Relaxed structures from a DFT study of AlH2Cl adsorbed on Al/Ni-terminated NiAl(110)

They can include metastable forms and reference structures, such as a clean host or a free molecule. Learned potentials proposed many of the starting structures, and made any amorphous part.

A slab (Al33ClH2Ni32), relaxed in rev-vdW-DF2 with the first 32 atoms held:
68
Lattice="9.9787 0 0 -3.3262 9.408 0 0 0 22.5" pbc="T T F"
Ni 0 0 6
Al 2.495 0 6
Ni 4.989 0 6
Al 7.484 0 6
Al -0.832 2.352 6
Ni 1.663 2.352 6
Al 4.158 2.352 6
Ni 6.652 2.352 6
Ni -1.663 4.704 6
Al 0.832 4.704 6
Ni 3.326 4.704 6
Al 5.821 4.704 6
Al -2.495 7.056 6
Ni 0 7.056 6
Al 2.495 7.056 6
Ni 4.989 7.056 6
Al 0.832 1.176 8.037
Ni 3.326 1.176 8.037
Al 5.821 1.176 8.037
Ni 8.316 1.176 8.037
Ni 0 3.528 8.037
Al 2.495 3.528 8.037
Ni 4.989 3.528 8.037
Al 7.484 3.528 8.037
Al -0.832 5.88 8.037
Ni 1.663 5.88 8.037
Al 4.158 5.88 8.037
Ni 6.653 5.88 8.037
Ni -1.663 8.232 8.037
Al 0.832 8.232 8.037
Ni 3.326 8.232 8.037
Al 5.821 8.232 8.037
Ni 0.005 0.003 10.028
Al 2.495 0 10.042
Al 7.484 0 10.037
Ni 1.662 2.346 10.028
Al 9.143 2.355 10.047
Al 0.831 4.704 10.036
Ni 0.001 7.062 10.028
Al 2.498 7.053 10.047
Ni 1.658 9.405 10.028
Al 4.162 2.358 10.08
Ni 6.631 2.367 10.065
Ni 3.346 4.688 10.064
Al 5.821 4.704 10.119
Ni 8.294 4.72 10.064
Ni 5.011 7.042 10.064
Al 7.48 7.05 10.08
Ni 3.299 1.138 11.966
Ni 8.318 1.158 11.966
Ni 0.018 3.531 11.966
Ni 1.644 5.877 11.966
Ni -1.636 8.27 11.966
Ni 3.323 8.251 11.966
Al 5.83 1.144 12.141
Al 2.46 3.526 12.141
Al 7.551 3.481 12.11
Al -0.798 5.883 12.141
Al 4.09 5.928 12.108
Al 5.812 8.266 12.141
Al 0.826 1.18 12.18
Ni 4.945 3.468 12.194
Ni 6.694 5.941 12.194
Al 0.837 8.228 12.179
H 4.727 3.165 13.682
H 6.897 6.257 13.68
Al 5.821 4.704 13.981
Cl 5.816 4.712 16.086

A slab (Al33ClH2Ni32), relaxed in rev-vdW-DF2 with the first 32 atoms held:
68
Lattice="9.9787 0 0 -3.3262 9.408 0 0 0 22.5" pbc="T T F"
Ni 0 0 6
Al 2.495 0 6
Ni 4.989 0 6
Al 7.484 0 6
Al -0.832 2.352 6
Ni 1.663 2.352 6
Al 4.158 2.352 6
Ni 6.652 2.352 6
Ni -1.663 4.704 6
Al 0.832 4.704 6
Ni 3.326 4.704 6
Al 5.821 4.704 6
Al -2.495 7.056 6
Ni 0 7.056 6
Al 2.495 7.056 6
Ni 4.989 7.056 6
Al 0.832 1.176 8.037
Ni 3.326 1.176 8.037
Al 5.821 1.176 8.037
Ni 8.316 1.176 8.037
Ni 0 3.528 8.037
Al 2.495 3.528 8.037
Ni 4.989 3.528 8.037
Al 7.484 3.528 8.037
Al -0.832 5.88 8.037
Ni 1.663 5.88 8.037
Al 4.158 5.88 8.037
Ni 6.653 5.88 8.037
Ni -1.663 8.232 8.037
Al 0.832 8.232 8.037
Ni 3.326 8.232 8.037
Al 5.821 8.232 8.037
Ni 0.002 0.005 10.025
Al 2.496 0.014 10.046
Ni 4.987 0.001 10.034
Ni 1.658 2.36 10.033
Al 0.823 4.715 10.032
Ni 3.326 4.695 10.026
Ni -0.007 7.069 10.029
Al 2.487 7.061 10.05
Al 4.148 9.403 10.031
Al 4.148 2.343 10.051
Al -0.829 2.352 10.053
Ni 6.645 2.373 10.072
Al 5.824 4.721 10.069
Ni 8.279 4.699 10.117
Ni 5.002 7.044 10.078
Al 7.478 7.053 10.071
Ni 8.304 1.129 11.942
Ni 3.307 1.177 11.986
Ni 0.036 3.556 11.953
Ni 4.95 3.564 11.979
Ni 1.626 5.888 11.967
Ni -1.646 8.283 11.956
Ni 3.308 8.254 11.972
Al -0.829 5.904 12.135
Al 4.07 5.899 12.122
Ni 6.609 5.939 12.114
Al 5.807 8.268 12.143
Al 0.817 1.192 12.168
Al 5.796 1.192 12.161
Al 7.566 3.436 12.229
Al 2.491 3.538 12.175
Al 0.824 8.243 12.173
H 6.848 6.071 13.648
H 7.38 3.574 13.988
Al 5.906 4.502 13.966
Cl 5.183 4.668 15.942

A slab (Al33ClH2Ni32), relaxed in rev-vdW-DF2 with the first 32 atoms held:
68
Lattice="9.9787 0 0 -3.3262 9.408 0 0 0 22.5" pbc="T T F"
Ni 0 0 6
Al 2.495 0 6
Ni 4.989 0 6
Al 7.484 0 6
Al -0.832 2.352 6
Ni 1.663 2.352 6
Al 4.158 2.352 6
Ni 6.652 2.352 6
Ni -1.663 4.704 6
Al 0.832 4.704 6
Ni 3.326 4.704 6
Al 5.821 4.704 6
Al -2.495 7.056 6
Ni 0 7.056 6
Al 2.495 7.056 6
Ni 4.989 7.056 6
Al 0.832 1.176 8.037
Ni 3.326 1.176 8.037
Al 5.821 1.176 8.037
Ni 8.316 1.176 8.037
Ni 0 3.528 8.037
Al 2.495 3.528 8.037
Ni 4.989 3.528 8.037
Al 7.484 3.528 8.037
Al -0.832 5.88 8.037
Ni 1.663 5.88 8.037
Al 4.158 5.88 8.037
Ni 6.653 5.88 8.037
Ni -1.663 8.232 8.037
Al 0.832 8.232 8.037
Ni 3.326 8.232 8.037
Al 5.821 8.232 8.037
Al 4.168 2.345 10.049
Ni 1.671 2.357 10.026
Ni -1.654 4.696 10.03
Al 0.836 4.701 10.042
Ni 3.325 4.695 10.026
Al 5.828 4.689 10.036
Al -2.485 7.049 10.043
Ni 0.011 7.05 10.03
Al -0.815 9.406 10.036
Ni -0.001 0.015 10.058
Ni 6.675 2.324 10.058
Al 9.148 2.337 10.086
Al 2.509 7.06 10.086
Ni 4.975 7.052 10.058
Ni 1.697 9.396 10.058
Al 4.172 9.398 10.121
Ni 3.326 1.161 11.968
Ni 5.004 3.533 11.968
Ni 0.038 3.559 11.968
Ni 1.647 5.834 11.967
Ni 6.673 5.839 11.958
Ni -1.618 8.226 11.958
Al 0.892 1.173 12.144
Al 5.772 1.21 12.113
Al 7.496 3.528 12.148
Al 4.181 5.824 12.144
Al 0.836 8.221 12.148
Al 5.918 8.164 12.081
Ni 8.417 1.18 12.198
Al 2.513 3.515 12.178
Al -0.824 5.875 12.179
Ni 3.356 8.135 12.197
H 8.89 1.171 13.669
H 3.523 7.689 13.667
Al 7.365 0.083 13.994
Cl 7.242 0.167 16.093

A slab (Al33ClH2Ni32), relaxed in rev-vdW-DF2 with the first 32 atoms held:
68
Lattice="9.9787 0 0 -3.3262 9.408 0 0 0 22.5" pbc="T T F"
Ni 0 0 6
Al 2.495 0 6
Ni 4.989 0 6
Al 7.484 0 6
Al -0.832 2.352 6
Ni 1.663 2.352 6
Al 4.158 2.352 6
Ni 6.652 2.352 6
Ni -1.663 4.704 6
Al 0.832 4.704 6
Ni 3.326 4.704 6
Al 5.821 4.704 6
Al -2.495 7.056 6
Ni 0 7.056 6
Al 2.495 7.056 6
Ni 4.989 7.056 6
Al 0.832 1.176 8.037
Ni 3.326 1.176 8.037
Al 5.821 1.176 8.037
Ni 8.316 1.176 8.037
Ni 0 3.528 8.037
Al 2.495 3.528 8.037
Ni 4.989 3.528 8.037
Al 7.484 3.528 8.037
Al -0.832 5.88 8.037
Ni 1.663 5.88 8.037
Al 4.158 5.88 8.037
Ni 6.653 5.88 8.037
Ni -1.663 8.232 8.037
Al 0.832 8.232 8.037
Ni 3.326 8.232 8.037
Al 5.821 8.232 8.037
Al 2.499 0.004 10.03
Ni 9.97 0.004 10.023
Al 4.167 2.347 10.047
Ni 6.662 2.344 10.029
Ni 3.326 4.719 10.022
Al 5.829 4.698 10.03
Ni 4.986 7.051 10.031
Ni 1.662 9.406 10.033
Al 4.152 9.395 10.049
Al -0.824 2.365 10.082
Ni 1.646 2.363 10.07
Ni -1.629 4.711 10.11
Al 0.828 4.689 10.064
Ni 0.003 7.036 10.067
Al 2.495 7.058 10.065
Al 7.479 7.058 10.058
Ni -1.651 8.276 11.945
Ni 8.296 1.132 11.956
Ni 3.333 1.153 11.967
Ni 5.028 3.531 11.962
Ni 1.654 5.828 12.011
Ni 6.618 5.854 11.954
Ni 3.337 8.229 11.991
Al 0.837 1.155 12.14
Ni 0.046 3.53 12.143
Al 2.59 3.505 12.085
Al 7.481 3.508 12.137
Al 5.823 1.17 12.168
Al 4.147 5.875 12.175
Al -0.895 5.956 12.247
Al 0.854 8.222 12.157
Al 5.831 8.219 12.163
H -0.078 3.254 13.672
Al 0.918 4.774 14.095
Cl -0.867 6.024 14.74
H 1.779 4.383 15.367
